Relaxed point defects in BaY2O4 (Pnma)

Each is one defect in a periodic cell, named by the atoms that it adds and removes. Nearby atoms may have rearranged, and its site needn't be the most stable one. Unless it was free, the lattice is the bulk crystal's, which may come from another functional.

Ba in place of one O atom (Ba13O47Y24, charge +2, atomic moments summing to 1.3 μB), loosely relaxed in r2SCAN:
84
Lattice="0 -10.3655 0 -10.4118 0 0 0 0 -12.1266" pbc="T T T"
O -9.25 -7.761 -11.896
O -9.235 -4.321 -11.908
O -9.251 -0.877 -11.895
O -5.896 -4.32 -11.262
O -5.904 -7.767 -11.16
O -5.902 -0.871 -11.159
Y -4.425 -9.501 -10.774
Y -0.861 -7.747 -10.838
Y -4.366 -6.016 -10.836
Y -0.799 -4.32 -10.78
Y -4.362 -2.624 -10.84
Y -0.86 -0.891 -10.836
Ba -7.839 -6.03 -10.381
Ba -7.838 -2.613 -10.385
Ba -7.866 -9.503 -10.323
O -2.978 -4.32 -10.21
O -3.051 -7.773 -10.136
O -3.052 -0.865 -10.134
O -0.287 -9.501 -9.604
O -0.186 -6.063 -9.481
O -0.188 -2.577 -9.481
O -5.296 -5.899 -8.765
O -5.291 -2.749 -8.773
O -5.434 -9.5 -8.599
O -8.187 -7.776 -8.063
O -8.177 -0.878 -8.089
O -8.209 -4.32 -8.003
Ba -2.796 -9.499 -7.867
Ba -2.57 -6.008 -7.879
Ba -2.568 -2.626 -7.879
Y -10.063 -9.497 -7.596
Y -5.858 -7.522 -7.625
Y -5.85 -1.122 -7.646
Y -9.594 -6.036 -7.412
Y -9.592 -2.599 -7.414
Y -6.022 -4.319 -7.344
O -0.796 -7.75 -6.977
O -0.676 -4.318 -6.971
O -0.791 -0.885 -6.978
Ba -7.546 -9.526 -6.295
O -4.075 -7.799 -6.298
O -4.008 -4.316 -6.254
O -4.082 -0.831 -6.301
O -6.409 -6.08 -5.929
O -6.41 -2.546 -5.936
O -9.734 -9.495 -5.201
O -9.674 -6.052 -5.173
O -9.672 -2.583 -5.174
Y -0.73 -7.75 -4.708
Y -4.395 -6.045 -4.747
Y -0.769 -4.316 -4.731
Y -4.396 -2.586 -4.749
Y -0.728 -0.882 -4.71
Y -4.293 -9.498 -4.637
Ba -7.794 -4.321 -4.277
O -2.187 -6.054 -4.168
O -2.187 -2.576 -4.172
O -2.157 -9.5 -4.114
Ba -7.763 -7.602 -3.899
Ba -7.772 -1.044 -3.885
O -5.07 -4.315 -3.47
O -4.995 -7.776 -3.405
O -4.998 -0.857 -3.408
O -10.195 -7.766 -2.622
O -10.223 -4.318 -2.642
O -10.196 -0.872 -2.621
O -7.379 -9.502 -1.784
Ba -2.557 -7.769 -1.831
O -7.395 -6.047 -1.818
Ba -2.57 -4.319 -1.839
O -7.395 -2.592 -1.811
Ba -2.557 -0.868 -1.833
Y -5.969 -4.32 -1.353
Y -9.62 -9.501 -1.266
Y -5.932 -7.784 -1.263
Y -9.64 -6.028 -1.286
Y -9.641 -2.611 -1.282
Y -5.93 -0.854 -1.261
O -4.454 -9.502 -0.855
O -4.455 -6.054 -0.923
O -4.454 -2.584 -0.926
O -1.242 -9.502 -0.232
O -1.242 -6.033 -0.208
O -1.243 -2.605 -0.206

Ba in place of one O atom (Ba13O47Y24, charge +4), loosely relaxed in r2SCAN:
84
Lattice="0 -10.3655 0 -10.4118 0 0 0 0 -12.1266" pbc="T T T"
O -9.259 -7.762 -11.881
O -9.246 -4.319 -11.893
O -9.258 -0.876 -11.881
O -5.884 -4.319 -11.314
O -5.9 -7.764 -11.163
O -5.9 -0.874 -11.163
Y -4.333 -6.003 -10.877
Y -4.333 -2.635 -10.877
Y -4.417 -9.502 -10.786
Y -0.858 -7.754 -10.797
Y -0.857 -0.884 -10.797
Y -0.799 -4.319 -10.738
Ba -7.83 -6.016 -10.418
Ba -7.83 -2.621 -10.417
Ba -7.869 -9.502 -10.323
O -2.963 -4.319 -10.191
O -3.06 -7.773 -10.096
O -3.06 -0.865 -10.095
O -0.263 -9.502 -9.549
O -0.163 -6.075 -9.446
O -0.162 -2.562 -9.446
O -5.281 -5.825 -8.839
O -5.281 -2.812 -8.839
O -5.477 -9.501 -8.635
O -8.208 -4.319 -7.983
Ba -2.751 -9.501 -7.876
O -8.135 -7.911 -7.889
Ba -2.56 -6.015 -7.857
Ba -2.558 -2.623 -7.857
O -8.134 -0.726 -7.89
Y -5.824 -7.475 -7.783
Y -5.824 -1.162 -7.784
Y -9.945 -9.501 -7.556
Y -9.573 -6.046 -7.399
Y -6.02 -4.319 -7.365
Y -9.572 -2.592 -7.399
O -0.655 -4.319 -6.965
O -0.762 -7.778 -6.941
O -0.761 -0.86 -6.941
O -4.212 -7.901 -6.308
O -4.035 -4.319 -6.255
O -4.212 -0.736 -6.308
Ba -7.158 -9.501 -6.148
O -6.439 -6.139 -5.998
O -6.44 -2.499 -5.998
O -9.465 -9.502 -5.201
O -9.671 -6.045 -5.149
O -9.671 -2.593 -5.149
Y -4.451 -6.068 -4.774
Y -4.452 -2.57 -4.774
Y -0.709 -7.739 -4.707
Y -0.808 -4.319 -4.731
Y -0.709 -0.899 -4.707
Y -4.162 -9.502 -4.627
Ba -7.801 -4.318 -4.372
O -2.215 -6.104 -4.23
O -2.215 -2.534 -4.23
O -2.092 -9.502 -4.115
Ba -7.867 -7.534 -3.821
Ba -7.869 -1.104 -3.818
O -5.117 -7.842 -3.497
O -5.14 -4.319 -3.532
O -5.117 -0.796 -3.496
O -10.217 -7.761 -2.603
O -10.272 -4.319 -2.634
O -10.217 -0.877 -2.603
O -7.415 -9.501 -1.857
Ba -2.538 -7.762 -1.804
O -7.431 -6.052 -1.804
Ba -2.585 -4.319 -1.849
O -7.431 -2.586 -1.803
Ba -2.538 -0.876 -1.804
Y -5.995 -4.32 -1.39
Y -5.932 -7.791 -1.27
Y -9.684 -6.013 -1.253
Y -9.684 -2.625 -1.253
Y -5.932 -0.848 -1.271
Y -9.642 -9.502 -1.231
O -4.467 -6.069 -0.983
O -4.466 -2.569 -0.983
O -4.464 -9.502 -0.883
O -1.26 -9.501 -0.193
O -1.271 -6.032 -0.17
O -1.271 -2.606 -0.17

Ba in place of one O atom (Ba13O47Y24, charge -2), loosely relaxed in r2SCAN:
84
Lattice="0 -10.3655 0 -10.4118 0 0 0 0 -12.1266" pbc="T T T"
O -9.236 -7.775 -11.919
O -9.24 -4.309 -11.921
O -9.226 -0.87 -11.916
O -5.893 -7.767 -11.192
O -5.883 -4.311 -11.245
O -5.916 -0.861 -11.2
Y -0.83 -0.888 -10.851
Y -4.438 -9.501 -10.793
Y -0.829 -7.758 -10.846
Y -4.375 -6.028 -10.809
Y -0.781 -4.324 -10.793
Y -4.397 -2.6 -10.815
Ba -7.811 -6.027 -10.371
O -2.979 -4.311 -10.254
Ba -7.827 -2.592 -10.333
Ba -7.861 -9.488 -10.232
O -3.025 -7.781 -10.2
O -3.028 -0.862 -10.205
O -0.272 -9.506 -9.599
O -0.186 -6.066 -9.496
O -0.189 -2.584 -9.5
O -5.319 -2.683 -8.754
O -5.346 -9.529 -8.651
O -5.247 -5.943 -8.731
O -8.044 -7.57 -8.281
O -8.162 -0.967 -8.201
O -8.202 -4.323 -8.013
Ba -2.803 -9.518 -7.875
Ba -2.57 -6.019 -7.887
Ba -2.603 -2.648 -7.911
Y -10.158 -9.577 -7.504
Y -5.846 -7.621 -7.507
Y -5.922 -1.035 -7.484
Y -9.552 -6.114 -7.391
Y -6.006 -4.331 -7.368
Y -9.589 -2.612 -7.392
O -0.854 -7.735 -6.993
O -0.691 -4.331 -6.992
O -0.856 -1 -6.97
Ba -7.761 -9.343 -6.298
O -3.964 -7.765 -6.263
O -3.977 -0.91 -6.275
O -3.951 -4.317 -6.248
O -6.36 -5.959 -5.881
O -6.384 -2.636 -5.895
O -9.703 -5.982 -5.155
O -9.713 -2.625 -5.161
O -9.998 -9.601 -5.111
Y -0.776 -4.347 -4.751
Y -4.404 -9.485 -4.675
Y -0.727 -7.789 -4.721
Y -4.377 -6.042 -4.744
Y -4.386 -2.594 -4.745
Y -0.813 -0.93 -4.69
Ba -7.776 -4.274 -4.239
O -2.223 -9.509 -4.051
O -2.189 -6.049 -4.104
O -2.224 -2.647 -4.067
Ba -7.711 -0.939 -4.08
Ba -7.675 -7.521 -4.011
O -5.021 -4.317 -3.421
O -4.988 -0.881 -3.384
O -4.917 -7.745 -3.343
O -10.231 -7.771 -2.613
O -10.232 -4.32 -2.627
O -10.266 -0.886 -2.592
Ba -2.562 -7.775 -1.856
O -7.374 -9.486 -1.823
O -7.38 -6.009 -1.751
Ba -2.56 -4.319 -1.831
O -7.387 -2.603 -1.845
Ba -2.586 -0.859 -1.829
Y -9.6 -9.505 -1.316
Y -5.945 -7.771 -1.299
Y -9.615 -6.039 -1.314
Y -5.948 -4.311 -1.34
Y -9.616 -2.598 -1.314
Y -5.972 -0.855 -1.309
O -4.465 -9.504 -0.875
O -4.444 -6.038 -0.899
O -4.458 -2.577 -0.904
O -1.22 -9.506 -0.238
O -1.213 -6.038 -0.21
O -1.22 -2.602 -0.213

Ba in place of one O atom (Ba13O47Y24, charge +3, atomic moments summing to 0.6 μB), loosely relaxed in r2SCAN:
84
Lattice="0 -10.3655 0 -10.4118 0 0 0 0 -12.1266" pbc="T T T"
O -9.261 -7.757 -11.891
O -9.243 -4.319 -11.908
O -9.261 -0.881 -11.891
O -5.89 -4.319 -11.281
O -5.894 -7.759 -11.14
O -5.894 -0.879 -11.14
Y -4.413 -9.502 -10.763
Y -0.867 -7.747 -10.823
Y -4.344 -6.004 -10.849
Y -0.8 -4.319 -10.765
Y -4.343 -2.634 -10.849
Y -0.867 -0.891 -10.822
Ba -7.865 -9.502 -10.353
Ba -7.84 -6.018 -10.403
Ba -7.84 -2.62 -10.403
O -2.964 -4.319 -10.189
O -3.056 -7.771 -10.097
O -3.056 -0.866 -10.096
O -0.277 -9.502 -9.595
O -0.184 -6.067 -9.468
O -0.184 -2.571 -9.468
O -5.28 -5.842 -8.798
O -5.279 -2.797 -8.798
O -5.484 -9.501 -8.618
O -8.179 -7.804 -8.035
O -8.212 -4.319 -7.997
O -8.177 -0.835 -8.036
Ba -2.564 -6.015 -7.865
Ba -2.564 -2.622 -7.865
Ba -2.792 -9.501 -7.837
Y -5.856 -7.484 -7.735
Y -5.854 -1.154 -7.737
Y -10.001 -9.501 -7.615
Y -9.588 -6.039 -7.413
Y -9.587 -2.599 -7.413
Y -6.03 -4.319 -7.341
O -0.782 -7.781 -6.963
O -0.673 -4.319 -6.97
O -0.781 -0.856 -6.964
Ba -7.395 -9.503 -6.291
O -4.211 -7.876 -6.287
O -4.026 -4.319 -6.254
O -4.21 -0.761 -6.286
O -6.434 -6.121 -5.963
O -6.434 -2.516 -5.963
O -9.579 -9.502 -5.208
O -9.665 -6.056 -5.17
O -9.665 -2.582 -5.17
Y -4.419 -6.057 -4.759
Y -4.419 -2.58 -4.759
Y -0.701 -7.752 -4.709
Y -0.788 -4.319 -4.738
Y -0.701 -0.885 -4.709
Y -4.269 -9.502 -4.587
Ba -7.815 -4.319 -4.31
O -2.192 -6.082 -4.219
O -2.193 -2.555 -4.22
O -2.135 -9.501 -4.132
Ba -7.772 -7.583 -3.85
Ba -7.772 -1.055 -3.848
O -5.104 -4.319 -3.501
O -5.007 -7.769 -3.394
O -5.007 -0.869 -3.394
O -10.191 -7.77 -2.621
O -10.239 -4.319 -2.649
O -10.191 -0.868 -2.621
O -7.385 -9.502 -1.782
Ba -2.549 -7.766 -1.83
O -7.405 -6.047 -1.807
Ba -2.576 -4.319 -1.849
O -7.405 -2.591 -1.806
Ba -2.549 -0.872 -1.83
Y -5.973 -4.32 -1.366
Y -9.63 -9.502 -1.251
Y -9.656 -6.023 -1.278
Y -9.656 -2.614 -1.277
Y -5.921 -7.783 -1.245
Y -5.921 -0.857 -1.244
O -4.451 -6.052 -0.937
O -4.451 -2.586 -0.937
O -4.454 -9.502 -0.849
O -1.252 -9.502 -0.218
O -1.257 -6.031 -0.197
O -1.257 -2.606 -0.197

Ba in place of one O atom (Ba13O47Y24, charge +1, atomic moments summing to 0.6 μB), loosely relaxed in r2SCAN:
84
Lattice="0 -10.3655 0 -10.4118 0 0 0 0 -12.1266" pbc="T T T"
O -9.246 -7.759 -11.905
O -9.235 -4.321 -11.912
O -9.247 -0.878 -11.904
O -5.908 -7.768 -11.164
O -5.893 -4.32 -11.249
O -5.904 -0.872 -11.162
Y -0.857 -7.747 -10.85
Y -4.435 -9.501 -10.77
Y -4.378 -6.022 -10.821
Y -0.799 -4.32 -10.79
Y -4.371 -2.618 -10.828
Y -0.857 -0.891 -10.848
Ba -7.842 -6.036 -10.368
Ba -7.841 -2.611 -10.375
Ba -7.869 -9.504 -10.304
O -2.982 -4.321 -10.215
O -3.048 -7.776 -10.149
O -3.048 -0.862 -10.147
O -0.287 -9.501 -9.626
O -0.197 -6.06 -9.49
O -0.198 -2.58 -9.49
O -5.293 -2.724 -8.753
O -5.302 -5.927 -8.742
O -5.439 -9.501 -8.594
O -8.185 -0.918 -8.151
O -8.204 -7.743 -8.116
O -8.208 -4.321 -8.009
Ba -2.81 -9.496 -7.858
Ba -2.578 -6.01 -7.888
Ba -2.572 -2.622 -7.885
Y -10.088 -9.495 -7.608
Y -5.894 -7.541 -7.567
Y -5.882 -1.108 -7.599
Y -9.597 -6.039 -7.412
Y -9.592 -2.595 -7.414
Y -6.021 -4.32 -7.34
O -0.816 -7.741 -6.982
O -0.688 -4.317 -6.982
O -0.809 -0.892 -6.983
Ba -7.628 -9.538 -6.3
O -4.059 -7.786 -6.287
O -3.989 -4.316 -6.256
O -4.07 -0.839 -6.29
O -6.396 -6.046 -5.907
O -6.397 -2.573 -5.918
O -9.778 -9.491 -5.204
O -9.687 -6.042 -5.181
O -9.686 -2.594 -5.181
Y -0.73 -7.747 -4.707
Y -4.381 -6.039 -4.744
Y -0.765 -4.315 -4.74
Y -4.383 -2.59 -4.747
Y -0.725 -0.881 -4.71
Y -4.325 -9.496 -4.639
O -2.183 -6.047 -4.153
Ba -7.795 -4.324 -4.246
O -2.183 -2.579 -4.16
O -2.168 -9.5 -4.104
Ba -7.709 -7.619 -3.934
Ba -7.725 -1.033 -3.914
O -5.04 -4.314 -3.452
O -4.966 -7.758 -3.387
O -4.969 -0.873 -3.39
O -10.191 -7.768 -2.627
O -10.223 -4.318 -2.642
O -10.19 -0.87 -2.627
O -7.369 -9.503 -1.779
Ba -2.558 -7.771 -1.834
O -7.383 -6.035 -1.816
Ba -2.564 -4.319 -1.838
O -7.384 -2.603 -1.804
Ba -2.557 -0.866 -1.837
Y -9.607 -9.5 -1.282
Y -5.936 -7.781 -1.267
Y -9.623 -6.033 -1.3
Y -5.957 -4.32 -1.344
Y -9.626 -2.607 -1.295
Y -5.934 -0.857 -1.266
O -4.45 -9.501 -0.85
O -4.446 -6.053 -0.906
O -4.445 -2.585 -0.91
O -1.234 -9.502 -0.245
O -1.233 -6.034 -0.219
O -1.235 -2.604 -0.217

Ba in place of one O atom (Ba13O47Y24, charge -1, atomic moments summing to 0.7 μB), loosely relaxed in r2SCAN:
84
Lattice="0 -10.3655 0 -10.4118 0 0 0 0 -12.1266" pbc="T T T"
O -9.236 -7.768 -11.917
O -9.239 -4.316 -11.92
O -9.234 -0.871 -11.918
O -5.899 -7.768 -11.183
O -5.886 -4.314 -11.244
O -5.907 -0.861 -11.185
Y -0.838 -0.889 -10.853
Y -4.44 -9.499 -10.779
Y -0.835 -7.753 -10.848
Y -4.378 -6.025 -10.813
Y -0.786 -4.32 -10.794
Y -4.391 -2.604 -10.814
Ba -7.82 -6.03 -10.364
Ba -7.832 -2.594 -10.348
Ba -7.872 -9.494 -10.246
O -3.031 -7.777 -10.181
O -2.981 -4.313 -10.244
O -3.033 -0.859 -10.185
O -0.275 -9.505 -9.614
O -0.194 -6.059 -9.497
O -0.198 -2.582 -9.498
O -5.268 -5.933 -8.739
O -5.304 -2.689 -8.745
O -5.371 -9.504 -8.617
O -8.103 -7.615 -8.233
O -8.166 -0.977 -8.208
O -8.206 -4.32 -8.013
Ba -2.808 -9.508 -7.865
Ba -2.572 -6.014 -7.894
Ba -2.593 -2.64 -7.903
Y -10.16 -9.549 -7.537
Y -5.876 -7.581 -7.521
Y -5.9 -1.048 -7.508
Y -9.569 -6.076 -7.409
Y -6.007 -4.318 -7.363
Y -9.587 -2.598 -7.402
O -0.823 -7.722 -6.99
O -0.687 -4.327 -6.99
O -0.846 -0.964 -6.977
Ba -7.731 -9.466 -6.287
O -3.968 -7.756 -6.279
O -3.953 -4.317 -6.256
O -3.984 -0.887 -6.283
O -6.366 -5.985 -5.889
O -6.376 -2.639 -5.891
O -9.702 -6.024 -5.172
O -9.702 -2.618 -5.167
O -9.962 -9.526 -5.147
Y -4.388 -9.496 -4.665
Y -0.762 -7.766 -4.707
Y -4.375 -6.036 -4.744
Y -0.764 -4.331 -4.748
Y -4.378 -2.595 -4.743
Y -0.776 -0.9 -4.692
Ba -7.776 -4.314 -4.24
O -2.208 -9.506 -4.055
O -2.19 -6.032 -4.111
O -2.199 -2.622 -4.098
Ba -7.693 -7.602 -4.015
Ba -7.703 -0.992 -4.035
O -4.95 -7.745 -3.368
O -5.022 -4.317 -3.428
O -4.96 -0.886 -3.372
O -10.232 -7.765 -2.614
O -10.225 -4.321 -2.635
O -10.238 -0.879 -2.607
O -7.372 -9.497 -1.81
Ba -2.569 -7.772 -1.834
O -7.381 -6.024 -1.794
Ba -2.56 -4.316 -1.83
O -7.382 -2.607 -1.819
Ba -2.576 -0.859 -1.826
Y -9.601 -9.502 -1.308
Y -5.95 -7.777 -1.289
Y -9.618 -6.038 -1.309
Y -5.952 -4.317 -1.339
Y -9.617 -2.601 -1.309
Y -5.959 -0.857 -1.292
O -4.46 -9.5 -0.863
O -4.45 -6.046 -0.902
O -4.455 -2.583 -0.901
O -1.224 -9.501 -0.239
O -1.221 -6.035 -0.214
O -1.222 -2.603 -0.217

Y in place of one O atom (Ba12O47Y25, charge +1, atomic moments summing to 1.5 μB), loosely relaxed in r2SCAN:
84
Lattice="0 -10.3655 0 -10.4118 0 0 0 0 -12.1266" pbc="T T T"
O -9.205 -7.765 -11.91
O -9.182 -4.32 -11.906
O -9.205 -0.874 -11.91
O -5.913 -7.777 -11.177
O -5.909 -4.319 -11.241
O -5.913 -0.862 -11.177
Y -0.837 -7.746 -10.875
Y -0.837 -0.893 -10.875
Y -4.43 -9.502 -10.775
Y -4.385 -6.028 -10.802
Y -0.762 -4.32 -10.793
Y -4.386 -2.611 -10.802
Ba -7.843 -9.502 -10.295
Ba -7.817 -6.039 -10.348
Ba -7.818 -2.6 -10.347
O -3.028 -7.776 -10.17
O -2.964 -4.319 -10.218
O -3.028 -0.863 -10.17
O -0.253 -9.503 -9.652
O -0.144 -6.078 -9.493
O -0.143 -2.562 -9.493
O -5.327 -5.955 -8.738
O -5.329 -2.686 -8.739
O -5.423 -9.503 -8.598
O -8.204 -4.321 -7.993
Ba -2.811 -9.502 -7.863
O -8.207 -7.912 -7.907
Ba -2.573 -6.015 -7.894
Ba -2.573 -2.623 -7.893
O -8.208 -0.726 -7.91
Y -10.115 -9.503 -7.635
Y -5.859 -7.602 -7.466
Y -5.857 -1.039 -7.466
Y -9.591 -6.047 -7.394
Y -5.988 -4.32 -7.354
Y -9.591 -2.596 -7.394
O -0.808 -7.741 -6.976
O -0.659 -4.319 -6.982
O -0.808 -0.899 -6.976
Y -7.84 -9.506 -6.28
O -3.995 -7.769 -6.28
O -3.939 -4.319 -6.261
O -3.994 -0.87 -6.281
O -6.36 -6 -5.873
O -6.36 -2.641 -5.874
O -9.718 -9.501 -5.18
O -9.676 -6.05 -5.181
O -9.675 -2.59 -5.181
Y -4.388 -9.502 -4.666
Y -0.74 -7.756 -4.698
Y -4.353 -6.035 -4.734
Y -0.747 -4.32 -4.726
Y -4.352 -2.604 -4.734
Y -0.738 -0.883 -4.698
Ba -7.765 -4.32 -4.254
O -2.165 -9.503 -4.129
O -2.153 -6.045 -4.13
O -2.153 -2.593 -4.13
Ba -7.69 -7.61 -4.024
Ba -7.689 -1.03 -4.025
O -4.951 -7.758 -3.386
O -4.994 -4.319 -3.43
O -4.95 -0.881 -3.386
O -10.196 -7.771 -2.63
O -10.191 -4.32 -2.643
O -10.194 -0.869 -2.63
O -7.357 -6.045 -1.859
O -7.356 -2.593 -1.86
O -7.35 -9.502 -1.839
Ba -2.558 -7.775 -1.84
Ba -2.546 -4.319 -1.814
Ba -2.558 -0.864 -1.84
Y -9.579 -9.502 -1.309
Y -5.93 -7.782 -1.286
Y -9.588 -6.04 -1.316
Y -5.939 -4.32 -1.344
Y -9.588 -2.599 -1.316
Y -5.93 -0.858 -1.286
O -4.444 -9.502 -0.855
O -4.44 -6.052 -0.891
O -4.44 -2.588 -0.891
O -1.207 -9.502 -0.258
O -1.19 -6.027 -0.219
O -1.19 -2.612 -0.219

Y in place of one O atom (Ba12O47Y25, charge +3), loosely relaxed in r2SCAN:
84
Lattice="0 -10.3655 0 -10.4118 0 0 0 0 -12.1266" pbc="T T T"
O -9.145 -7.793 -11.972
O -9.146 -0.851 -11.972
O -9.249 -4.323 -11.898
O -5.961 -4.322 -11.193
O -5.995 -7.757 -11.049
O -5.994 -0.887 -11.048
Y -0.81 -7.763 -10.864
Y -0.809 -0.881 -10.862
Y -0.819 -4.323 -10.797
Y -4.532 -9.504 -10.734
Y -4.434 -6.019 -10.691
Y -4.432 -2.624 -10.69
O -3.038 -7.816 -10.275
O -3.038 -0.827 -10.276
Ba -7.944 -9.505 -10.227
Ba -7.899 -6.014 -10.246
O -3.03 -4.323 -10.166
Ba -7.899 -2.631 -10.248
O -0.2 -9.504 -9.534
O -0.199 -6.076 -9.51
O -0.199 -2.569 -9.509
O -5.405 -6.047 -8.655
O -5.404 -2.598 -8.654
O -5.359 -9.505 -8.626
Ba -2.529 -9.506 -8.128
O -8.245 -4.321 -7.978
O -8.218 -7.795 -7.872
Ba -2.611 -6.031 -7.881
Ba -2.612 -2.612 -7.879
O -8.218 -0.849 -7.874
Y -9.685 -9.505 -7.371
Y -6.007 -7.731 -7.389
Y -9.678 -6.043 -7.412
Y -6.034 -4.322 -7.354
Y -9.677 -2.599 -7.412
Y -6.008 -0.912 -7.388
O -0.749 -7.788 -6.954
O -0.741 -4.322 -6.969
O -0.749 -0.855 -6.954
O -3.928 -7.718 -6.369
O -3.928 -0.923 -6.368
O -3.99 -4.321 -6.256
O -6.387 -6.047 -5.837
O -6.387 -2.598 -5.837
O -6.224 -9.507 -5.498
O -9.674 -9.504 -5.154
Y -3.96 -9.503 -5.225
O -9.721 -6.025 -5.177
O -9.723 -2.62 -5.177
Y -0.796 -7.752 -4.704
Y -4.379 -6.001 -4.748
Y -0.806 -4.322 -4.717
Y -4.379 -2.641 -4.748
Y -0.796 -0.892 -4.706
Ba -7.94 -7.638 -4.371
Ba -7.947 -1.009 -4.378
Ba -7.777 -4.321 -4.217
O -2.134 -9.504 -4.075
O -2.199 -6.06 -4.108
O -2.199 -2.583 -4.11
O -4.916 -7.67 -3.363
O -4.988 -4.321 -3.396
O -4.915 -0.975 -3.358
Y -5.819 -9.505 -3.17
O -10.237 -7.753 -2.652
O -10.236 -0.891 -2.652
O -10.261 -4.322 -2.643
O -7.43 -5.977 -1.916
O -7.431 -2.666 -1.916
Ba -2.65 -7.753 -1.784
Ba -2.587 -4.322 -1.791
Ba -2.647 -0.893 -1.783
Y -9.68 -9.504 -1.38
Y -9.643 -6.029 -1.326
Y -5.971 -4.322 -1.325
Y -9.643 -2.615 -1.324
O -4.867 -9.504 -1.035
Y -6.188 -7.549 -1.019
Y -6.185 -1.096 -1.018
O -4.569 -6.086 -0.81
O -4.568 -2.559 -0.809
O -1.208 -9.504 -0.281
O -1.231 -6.049 -0.22
O -1.23 -2.595 -0.218

Y in place of one O atom (Ba12O47Y25, charge +5), relaxed in r2SCAN:
84
Lattice="0 -10.3655 0 -10.4118 0 0 0 0 -12.1266" pbc="T T T"
O -9.092 -4.329 -11.875
O -8.991 -7.719 -11.794
O -8.983 -0.931 -11.763
O -5.705 -7.918 -11.351
O -5.699 -0.725 -11.362
O -5.839 -4.325 -11.196
Y -0.683 -7.738 -10.773
Y -4.352 -6.044 -10.774
Y -0.719 -4.327 -10.796
Y -4.356 -2.602 -10.777
Y -0.684 -0.911 -10.759
Y -4.366 -9.506 -10.545
O -2.896 -7.8 -10.272
O -2.898 -0.848 -10.271
Ba -7.713 -6.036 -10.25
O -2.945 -4.322 -10.223
Ba -7.711 -2.624 -10.242
Ba -7.63 -9.508 -10.049
O -0.007 -9.501 -9.561
O -0.089 -6.046 -9.513
O -0.088 -2.608 -9.512
O -5.317 -6.091 -8.672
O -5.319 -2.552 -8.674
O -5.287 -9.507 -8.603
O -8.14 -4.319 -7.961
Ba -2.591 -9.493 -7.9
O -8.136 -7.807 -7.88
Ba -2.602 -6 -7.934
Ba -2.608 -2.646 -7.949
O -8.133 -0.835 -7.877
Y -9.57 -6.015 -7.452
Y -9.575 -2.623 -7.452
Y -9.613 -9.501 -7.438
Y -5.928 -4.323 -7.353
Y -5.927 -7.746 -7.27
Y -5.927 -0.898 -7.27
O -0.723 -0.869 -7.187
O -0.713 -7.768 -7.149
O -0.676 -4.319 -6.956
O -3.943 -4.32 -6.213
O -3.8 -7.766 -6.147
O -3.77 -0.878 -6.14
O -6.327 -9.507 -5.781
O -6.337 -6.061 -5.799
O -6.333 -2.583 -5.8
O -9.767 -6.12 -5.212
O -9.797 -2.491 -5.215
Y -1.012 -7.59 -5.073
Y -1.073 -1.029 -5.122
O -9.992 -9.52 -5.046
Y -4.393 -9.503 -4.653
Y -4.351 -6.021 -4.678
Y -0.701 -4.308 -4.684
Y -4.353 -2.625 -4.674
Ba -7.837 -7.764 -4.317
Ba -7.85 -0.883 -4.326
Ba -7.731 -4.321 -4.246
O -2.199 -9.507 -4.036
O -2.149 -6.014 -4.022
O -2.151 -2.612 -4.01
O -4.979 -4.324 -3.382
O -4.866 -7.806 -3.261
O -4.866 -0.837 -3.261
Y -0.442 -9.52 -2.878
O -9.893 -7.751 -2.575
O -10.114 -4.317 -2.626
O -9.796 -0.853 -2.5
O -7.339 -5.998 -1.97
O -7.334 -2.662 -1.964
O -7.149 -9.503 -1.878
Ba -2.476 -4.323 -1.788
Ba -2.613 -7.586 -1.7
Ba -2.621 -1.061 -1.689
Y -6.046 -7.606 -1.394
Y -6.049 -1.045 -1.402
Y -9.505 -5.996 -1.272
Y -5.9 -4.328 -1.316
Y -9.498 -2.661 -1.26
O -4.431 -6.032 -0.877
O -4.435 -2.619 -0.879
Y -9.036 -9.526 -0.81
O -0.978 -9.507 -0.555
O -1.1 -6.063 -0.212
O -1.097 -2.58 -0.208
